Relaxed structures: Fm-3m NaCl(100) on Pnma GeSe(100)

7 cells of NaCl(100) on 6 of GeSe(100), with [013] along [021]; the film is strained by +0.8% and −4.5% in the plane and +1.0% along its normal. The learned potential PET-MAD placed the film on the substrate, for up to three pairs of terminations. DFT then relaxed up to 6 Å on each side of the interface, with the rest of the substrate held and the rest of the film rigid, and the same atoms of each slab alone.

The interface (49 Cl, 60 Ge, 49 Na and 60 Se atoms), relaxed in r2SCAN+rVV10:
218
Lattice="7.5709 4.5711 0 -7.5709 9.1422 0 0 0 60.48" pbc="T T F"
Ge -0.952 2.819 7.797
Ge 2.833 2.819 7.797
Ge -4.737 7.391 7.797
Ge -0.952 7.391 7.797
Ge 2.833 7.39 7.797
Ge -0.952 11.962 7.797
Se -2.842 4.536 8.009
Se 0.943 4.536 8.009
Se 4.729 4.536 8.009
Se -6.628 9.107 8.009
Se -2.842 9.107 8.009
Se 0.943 9.107 8.009
Se -0.948 2.262 10.27
Se 2.837 2.262 10.27
Se -4.734 6.833 10.27
Se -0.948 6.833 10.27
Se 2.837 6.833 10.27
Se -0.948 11.404 10.27
Ge -2.841 5.123 10.485
Ge 0.944 5.123 10.485
Ge 4.729 5.123 10.485
Ge -6.627 9.694 10.485
Ge -2.841 9.694 10.485
Ge 0.944 9.694 10.485
Ge -0.946 4.04 13.313
Ge 2.839 4.04 13.313
Ge 6.625 4.04 13.313
Ge -4.732 8.611 13.313
Ge -0.946 8.611 13.313
Ge 2.839 8.611 13.313
Se 0.946 2.337 13.581
Se -2.839 6.908 13.581
Se 0.946 6.908 13.581
Se 4.732 6.908 13.581
Se -2.839 11.479 13.581
Se 0.946 11.479 13.581
Se -0.946 4.623 15.809
Se 2.839 4.623 15.809
Se 6.624 4.623 15.809
Se -4.732 9.194 15.809
Se -0.946 9.194 15.809
Se 2.839 9.194 15.809
Ge 0.946 1.754 16.077
Ge -2.839 6.325 16.077
Ge 0.946 6.325 16.077
Ge 4.732 6.325 16.077
Ge -2.839 10.896 16.077
Ge 0.946 10.896 16.077
Ge -0.946 2.817 18.765
Ge 2.839 2.817 18.765
Ge -4.732 7.388 18.765
Ge -0.946 7.388 18.765
Ge 2.839 7.388 18.765
Ge -0.946 11.959 18.765
Se -2.839 4.519 19.033
Se 0.946 4.519 19.033
Se 4.732 4.519 19.033
Se -6.624 9.091 19.033
Se -2.839 9.091 19.033
Se 0.946 9.091 19.033
Se -0.946 2.234 21.261
Se 2.839 2.234 21.261
Se -4.732 6.805 21.261
Se -0.946 6.805 21.261
Se 2.839 6.805 21.261
Se -0.946 11.376 21.261
Ge -2.839 5.103 21.529
Ge 0.946 5.103 21.529
Ge 4.732 5.103 21.529
Ge -6.624 9.674 21.529
Ge -2.839 9.674 21.529
Ge 0.946 9.674 21.529
Ge -0.946 4.04 24.217
Ge 2.839 4.04 24.217
Ge 6.625 4.04 24.217
Ge -4.732 8.611 24.217
Ge -0.946 8.611 24.217
Ge 2.839 8.611 24.217
Se 0.946 2.337 24.485
Se -2.839 6.908 24.485
Se 0.946 6.908 24.485
Se 4.732 6.908 24.485
Se -2.839 11.479 24.485
Se 0.946 11.479 24.485
Se -0.946 4.623 26.714
Se 2.839 4.623 26.714
Se 6.624 4.623 26.714
Se -4.732 9.194 26.714
Se -0.946 9.194 26.714
Se 2.839 9.194 26.714
Ge 0.946 1.754 26.981
Ge -2.839 6.325 26.981
Ge 0.946 6.325 26.981
Ge 4.732 6.325 26.981
Ge -2.839 10.896 26.981
Ge 0.946 10.896 26.981
Ge -0.947 11.969 29.735
Ge -0.939 2.839 29.761
Ge 2.826 2.838 29.755
Ge -4.736 7.37 29.816
Ge -0.936 7.37 29.83
Ge 2.839 7.38 29.844
Se 4.729 4.543 29.921
Se -2.848 4.536 30.007
Se 0.947 4.558 30.01
Se -6.613 9.097 29.977
Se -2.84 9.081 29.981
Se 0.949 9.094 30.06
Se -0.942 2.236 32.238
Se -0.968 11.407 32.235
Se 2.843 2.256 32.253
Se -4.731 6.806 32.337
Se -0.952 6.8 32.331
Se 2.858 6.784 32.343
Ge 4.76 5.044 32.41
Ge -6.614 9.68 32.449
Ge -2.844 9.67 32.439
Ge -2.846 5.061 32.49
Ge 0.942 5.09 32.508
Ge 0.914 9.71 32.519
Cl -1.119 3.045 35.808
Na 1.584 3.684 35.802
Cl 4.289 4.358 35.785
Cl 1.044 6.299 35.768
Na 3.747 6.978 35.799
Na -4.887 7.617 35.762
Cl -2.19 8.272 35.807
Na 0.505 8.904 35.841
Cl 3.21 9.579 35.765
Cl -5.43 10.225 35.766
Cl -0.015 11.527 35.782
Na 7.001 4.997 35.867
Na -1.652 5.66 35.883
Na -2.72 10.891 35.876
Na -1.115 3.04 38.602
Cl 1.591 3.69 38.608
Na 4.289 4.355 38.602
Cl 6.998 4.997 38.627
Cl -1.653 5.654 38.636
Na 1.053 6.301 38.597
Cl 3.749 6.964 38.608
Cl -4.896 7.614 38.601
Na -2.199 8.268 38.604
Cl 0.51 8.913 38.62
Na 3.211 9.576 38.59
Na -5.438 10.221 38.594
Cl -2.732 10.885 38.63
Na -0.019 11.527 38.596
Cl -1.113 3.042 41.416
Na 1.591 3.695 41.416
Cl 4.295 4.348 41.416
Na 6.999 5 41.416
Na -1.654 5.654 41.416
Cl 1.05 6.306 41.416
Na 3.754 6.96 41.416
Na -4.898 7.613 41.416
Cl -2.194 8.266 41.416
Na 0.51 8.919 41.416
Cl 3.213 9.572 41.416
Cl -5.439 10.225 41.416
Na -2.735 10.878 41.416
Cl -0.031 11.531 41.416
Na -1.113 3.042 44.219
Cl 1.591 3.695 44.219
Na 4.295 4.348 44.219
Cl 6.999 5 44.219
Cl -1.654 5.654 44.219
Na 1.05 6.306 44.219
Cl 3.754 6.96 44.219
Cl -4.898 7.613 44.219
Na -2.194 8.266 44.219
Cl 0.51 8.919 44.219
Na 3.213 9.572 44.219
Na -5.439 10.225 44.219
Cl -2.735 10.878 44.219
Na -0.031 11.531 44.219
Cl -1.113 3.042 47.022
Na 1.591 3.695 47.022
Cl 4.295 4.348 47.022
Na 6.999 5 47.022
Na -1.654 5.654 47.022
Cl 1.05 6.306 47.022
Na 3.754 6.96 47.022
Na -4.898 7.613 47.022
Cl -2.194 8.266 47.022
Na 0.51 8.919 47.022
Cl 3.213 9.572 47.022
Cl -5.439 10.225 47.022
Na -2.735 10.878 47.022
Cl -0.031 11.531 47.022
Na -1.102 3.049 49.842
Cl 1.593 3.698 49.809
Na 4.306 4.355 49.842
Cl 7.001 5.004 49.809
Cl -1.652 5.657 49.809
Na 1.062 6.314 49.842
Cl 3.756 6.963 49.809
Cl -4.896 7.616 49.809
Na -2.183 8.273 49.842
Cl 0.511 8.922 49.809
Na 3.225 9.579 49.842
Na -5.428 10.232 49.842
Cl -2.733 10.881 49.809
Na -0.02 11.538 49.842
Na 1.594 3.698 52.568
Na 7.002 5.004 52.568
Na -1.651 5.657 52.568
Na 3.757 6.963 52.568
Na -4.895 7.616 52.568
Na 0.512 8.922 52.568
Na -2.732 10.881 52.568
Cl -1.111 3.044 52.679
Cl 4.297 4.35 52.679
Cl 1.053 6.309 52.679
Cl -2.192 8.268 52.679
Cl 3.216 9.574 52.679
Cl -5.437 10.227 52.679
Cl -0.029 11.533 52.679

The strained slab of Fm-3m NaCl(100) alone (49 Cl and 49 Na atoms), relaxed in r2SCAN+rVV10:
98
Lattice="7.5709 4.5711 0 -7.5709 9.1422 0 0 0 30.24" pbc="T T F"
Cl -1.114 3.038 6.667
Cl 4.297 4.344 6.665
Cl 1.047 6.301 6.665
Cl -2.195 8.262 6.664
Cl 3.21 9.567 6.668
Cl -5.439 10.222 6.666
Cl -0.031 11.529 6.667
Na 1.591 3.691 6.781
Na 7.002 5 6.777
Na -1.661 5.647 6.782
Na 3.753 6.958 6.782
Na -4.899 7.609 6.781
Na 0.508 8.919 6.782
Na -2.734 10.875 6.78
Na -1.114 3.038 9.484
Cl 1.59 3.691 9.529
Na 4.296 4.344 9.484
Cl 6.997 4.997 9.527
Cl -1.661 5.648 9.528
Na 1.045 6.302 9.482
Cl 3.75 6.955 9.528
Cl -4.903 7.607 9.527
Na -2.199 8.261 9.488
Cl 0.504 8.913 9.527
Na 3.206 9.568 9.495
Na -5.441 10.22 9.489
Cl -2.738 10.872 9.528
Na -0.036 11.528 9.487
Cl -1.114 3.035 12.313
Na 1.589 3.688 12.313
Cl 4.293 4.341 12.313
Na 6.997 4.994 12.313
Na -1.655 5.647 12.313
Cl 1.049 6.3 12.313
Na 3.753 6.953 12.313
Na -4.9 7.606 12.313
Cl -2.196 8.259 12.313
Na 0.508 8.912 12.313
Cl 3.212 9.565 12.313
Cl -5.441 10.218 12.313
Na -2.737 10.871 12.313
Cl -0.033 11.524 12.313
Na -1.114 3.035 15.116
Cl 1.589 3.688 15.116
Na 4.293 4.341 15.116
Cl 6.997 4.994 15.116
Cl -1.655 5.647 15.116
Na 1.049 6.3 15.116
Cl 3.753 6.953 15.116
Cl -4.9 7.606 15.116
Na -2.196 8.259 15.116
Cl 0.508 8.912 15.116
Na 3.212 9.565 15.116
Na -5.441 10.218 15.116
Cl -2.737 10.871 15.116
Na -0.033 11.524 15.116
Cl -1.114 3.035 17.919
Na 1.589 3.688 17.919
Cl 4.293 4.341 17.919
Na 6.997 4.994 17.919
Na -1.655 5.647 17.919
Cl 1.049 6.3 17.919
Na 3.753 6.953 17.919
Na -4.9 7.606 17.919
Cl -2.196 8.259 17.919
Na 0.508 8.912 17.919
Cl 3.212 9.565 17.919
Cl -5.441 10.218 17.919
Na -2.737 10.871 17.919
Cl -0.033 11.524 17.919
Na -1.103 3.043 20.739
Cl 1.591 3.691 20.706
Na 4.304 4.349 20.739
Cl 6.999 4.997 20.706
Cl -1.653 5.65 20.706
Na 1.06 6.308 20.739
Cl 3.754 6.956 20.706
Cl -4.898 7.609 20.706
Na -2.185 8.267 20.739
Cl 0.51 8.915 20.706
Na 3.223 9.573 20.739
Na -5.429 10.226 20.739
Cl -2.735 10.874 20.706
Na -0.022 11.532 20.739
Na 1.592 3.692 23.465
Na 7 4.998 23.465
Na -1.652 5.651 23.465
Na 3.755 6.957 23.465
Na -4.897 7.61 23.465
Na 0.511 8.916 23.465
Na -2.734 10.875 23.465
Cl -1.112 3.038 23.576
Cl 4.296 4.344 23.576
Cl 1.051 6.303 23.576
Cl -2.194 8.262 23.576
Cl 3.214 9.568 23.576
Cl -5.438 10.221 23.576
Cl -0.031 11.527 23.576
